Relaxed crystal structures

FeSi2 (P6222), no spin, relaxed in r2SCAN+rVV10:
{"group": "P6_222", "cell": {"a": 4.254, "c": 6.451}, "sites": [["Fe", "3c", 0.5, 0, 0], ["Si", "6i", 0.1698, 0.3396, 0]]}
